Relaxed surfaces of KMg6AlGe3O14FH (P-1)

Miller indices refer to the conventional cell with roughly a = 5.3 Å, b = 9.2 Å, c = 13.0 Å, alpha = 90.0°, beta = 82.2°, gamma = 90.0°. A slab's termination, or an adsorbate's site, needn't be the most stable one. Unless it was free, the lattice is the bulk crystal's, which may come from another functional.

A (021) slab (10 Al, 10 F, 30 Ge, 10 H, 10 K, 60 Mg and 140 O atoms), relaxed in r2SCAN:
270
Lattice="5.3085 0 0 1.8167 27.578 0 0 0 38.7256" pbc="T T F"
F 6.059 25.322 7.831
Mg 2.361 24.533 8.436
O 2.938 1.015 8.67
O 3.833 14.692 8.753
O 3.949 23.503 8.816
Al 1.471 0.227 8.97
O 2.468 12.143 9.035
O 1.857 21.436 9.132
O 1.181 14.977 9.162
Mg 5.49 22.386 9.197
O 3.183 26.155 9.191
Ge 2.449 13.824 9.282
H 1.576 20.515 9.257
O 0.289 1.346 9.454
Mg 4.939 25.095 9.555
Mg 4.181 11.318 9.753
Ge 4.041 0.798 9.995
O 5.421 19.172 9.961
O 4.389 5.19 10.144
Ge 5.017 14.652 10.058
O 6.625 24.007 10.1
O 5.741 10.22 10.175
K 1.336 3.807 10.34
Mg 2.939 22.611 10.391
K 2.283 17.838 10.509
Mg 2.035 9.119 10.589
O 5.05 12.951 10.566
O 5.841 26.748 10.608
O 3.661 8.062 10.727
O 4.754 21.838 10.925
Mg 1.373 11.757 10.991
Mg 2.283 25.632 11.079
O 3.455 1.924 11.237
Ge 3.846 6.361 11.196
F 2.417 13.601 11.199
O 4.538 15.773 11.237
Ge 4.927 20.088 11.303
O 3.122 10.787 11.402
O 4.043 24.641 11.554
Mg 4.73 9.433 11.785
H 1.312 0.618 11.887
O 2.207 5.929 11.855
Mg 5.729 23.349 11.918
O 3.355 19.671 11.977
O 3.152 27.255 12.075
O 1.221 8.629 12.291
O 2.189 22.397 12.286
Mg 4.173 12.46 12.5
Mg 4.917 26.229 12.46
O 5.996 19.98 12.698
O 4.819 6.463 12.758
Ge 1.19 6.952 12.825
Al 2.248 20.725 12.809
Ge 3.994 1.863 12.907
O 0.301 2.567 12.934
O 5.881 11.439 12.883
Al 5.014 15.698 12.93
O 1.328 16.334 12.938
O 6.679 25.152 12.928
Mg 3.099 23.92 13.251
Mg 2.18 10.22 13.353
O 3.986 0.253 13.541
O 4.94 14.025 13.465
O 3.95 9.295 13.639
F 4.879 23.103 13.741
O 2.924 2.938 13.789
Mg 2.279 26.773 13.905
H 3.969 8.4 13.994
Mg 1.291 13.012 14.037
O 3.984 16.638 13.989
O 3.108 11.949 14.225
Ge 2.341 16.21 14.317
Ge 1.33 2.437 14.383
O 4.026 25.698 14.37
O 1.805 6.937 14.468
O 2.704 20.67 14.536
Mg 5.785 24.57 14.736
Mg 4.85 10.713 14.799
K 4.882 19.16 14.828
O 1.33 0.796 14.955
O 2.247 14.562 14.955
K 3.949 5.201 15.125
O 1.321 9.743 15.124
O 2.232 23.513 15.126
Mg 4.015 13.585 15.298
Mg 4.905 27.315 15.361
O 0.836 3.604 15.544
O 1.701 17.298 15.571
Ge 1.271 8.081 15.722
Ge 2.233 21.859 15.664
O 5.765 12.402 15.78
O 6.678 26.22 15.764
H 4.888 15.901 16.002
O 4.958 7.639 16.118
Mg 2.23 11.256 16.224
Mg 3.121 25.082 16.185
O 5.959 21.359 16.292
F 3.966 1.196 16.432
O 4.894 15.039 16.43
O 4.901 24.063 16.548
O 3.957 10.291 16.565
Mg 0.444 0.307 16.812
Mg 1.349 14.091 16.791
O 2.346 7.909 17.051
Al 3.932 8.634 17.131
O 3.279 21.732 17.107
Al 1.317 3.474 17.241
O 3.092 12.958 17.202
Ge 2.227 17.261 17.237
Ge 4.887 22.442 17.151
O 4.017 26.736 17.202
O 2.888 4.235 17.336
O 3.834 17.962 17.303
Mg 4.838 11.798 17.604
Mg 5.781 25.626 17.638
O 1.309 1.836 17.815
O 2.227 15.639 17.874
F 1.314 10.929 17.981
O 2.238 24.649 17.975
O 6.468 18.314 18.141
Mg 3.042 0.832 18.222
O 5.571 4.505 18.198
Mg 4.005 14.619 18.216
H 2.236 23.769 18.358
Ge 3.978 4.001 18.649
O 6.651 27.281 18.642
O 5.751 13.483 18.654
Ge 4.875 17.829 18.729
O 4.462 8.533 18.804
O 5.425 22.357 18.818
Mg 2.21 12.368 19.056
Mg 3.105 26.125 19.108
O 3.955 2.373 19.28
K 1.304 6.803 19.27
O 4.886 16.173 19.293
O 3.963 11.321 19.433
O 4.894 25.122 19.445
K 2.236 20.691 19.456
Mg 0.435 1.369 19.617
Mg 1.33 15.127 19.67
O 3.424 5.137 19.908
O 4.387 18.962 19.921
Ge 3.974 9.665 19.996
O 2.197 0.213 20.084
O 3.098 14.012 20.071
Ge 4.871 23.494 20.076
H 1.305 3.725 20.367
Mg 4.844 12.875 20.509
O 3.278 22.989 20.527
Mg 5.807 26.663 20.503
O 2.381 9.181 20.584
F 2.226 16.566 20.744
O 1.302 2.845 20.75
O 1.314 11.855 20.852
O 2.231 25.658 20.91
Mg 3.068 1.868 21.088
Mg 4.011 15.696 21.121
O 5.014 9.533 21.423
O 5.961 23.26 21.39
O 4.832 0.759 21.524
Ge 1.313 10.234 21.488
O 5.757 14.536 21.523
Al 2.223 24.02 21.484
Ge 3.962 5.052 21.574
O 5.57 5.763 21.619
Al 4.917 18.861 21.595
O 6.503 19.585 21.674
Mg 2.191 13.404 21.935
Mg 3.097 27.187 21.914
O 3.948 3.431 22.178
O 4.892 17.203 22.16
O 3.955 12.455 22.295
F 4.883 26.298 22.294
O 2.89 6.135 22.434
Mg 0.419 2.413 22.54
Mg 1.311 16.238 22.501
O 3.89 19.856 22.607
H 3.961 11.593 22.724
O 3.084 15.092 22.945
O 2.171 1.274 22.961
Ge 2.27 19.414 23.004
Ge 1.308 5.636 23.061
O 1.839 10.196 23.154
O 2.704 23.89 23.182
Mg 3.944 0.179 23.364
Mg 4.834 13.909 23.428
O 1.308 3.981 23.599
O 2.219 17.752 23.602
K 4.899 22.293 23.6
O 1.293 12.933 23.771
O 2.21 26.698 23.771
K 3.967 8.334 23.897
Mg 3.999 16.781 23.927
Mg 3.064 2.925 23.99
O 0.836 6.824 24.19
O 1.735 20.558 24.257
Ge 2.21 25.057 24.342
O 4.823 1.796 24.356
Ge 1.199 11.284 24.408
O 5.741 15.546 24.501
O 4.865 10.857 24.736
Mg 2.25 14.482 24.689
H 4.88 19.094 24.732
Mg 1.261 0.722 24.821
O 5.925 24.557 24.936
F 3.97 4.391 24.985
O 4.899 18.199 25.087
O 4.863 27.241 25.185
O 3.909 13.47 25.26
Mg 1.36 17.274 25.372
Mg 0.441 3.575 25.474
O 2.169 2.343 25.797
O 2.213 11.16 25.788
Al 3.835 11.797 25.795
O 2.968 16.055 25.842
O 3.239 24.927 25.791
Ge 4.855 25.631 25.819
Al 1.293 6.77 25.917
Ge 2.351 20.543 25.901
O 2.853 7.514 26.027
O 4.03 21.031 25.967
Mg 4.676 15.034 26.226
Mg 3.932 1.266 26.265
O 1.351 5.098 26.44
O 2.319 18.866 26.434
O 0.388 0.239 26.651
O 5.494 7.823 26.748
Mg 3.12 4.145 26.807
H 2.228 26.876 26.838
Mg 4.118 18.061 26.941
O 6.642 21.565 26.871
O 4.806 2.853 27.172
O 5.727 16.707 27.324
Ge 3.922 7.406 27.422
O 4.311 11.721 27.489
F 1.123 13.893 27.527
Ge 5.003 21.133 27.529
O 5.394 25.57 27.489
Mg 1.258 1.863 27.647
Mg 2.167 15.737 27.734
O 4.095 5.656 27.801
O 5.188 19.432 27.999
O 3.008 0.746 28.117
Mg 1.506 18.376 28.136
K 1.258 9.657 28.216
O 3.799 14.543 28.16
Mg 0.602 4.883 28.334
K 2.204 23.687 28.386
O 2.224 3.487 28.626
O 3.108 17.275 28.55
O 4.46 22.305 28.581
Ge 3.832 12.842 28.667
Ge 4.808 26.696 28.731
O 3.428 8.322 28.765
Mg 4.668 16.176 28.972
Mg 3.91 2.399 29.171
O 3.252 26.148 29.272
Ge 1.092 13.671 29.443
O 0.357 1.339 29.535
Mg 3.359 5.108 29.529
H 1.964 6.979 29.469
O 1.683 6.058 29.593
O 2.36 12.517 29.563
O 1.073 15.351 29.69
Al 2.07 27.267 29.755
O 4.9 3.991 29.91
O 5.016 12.802 29.972
O 5.911 26.479 30.056
Mg 1.179 2.961 30.29
F 2.79 2.172 30.895
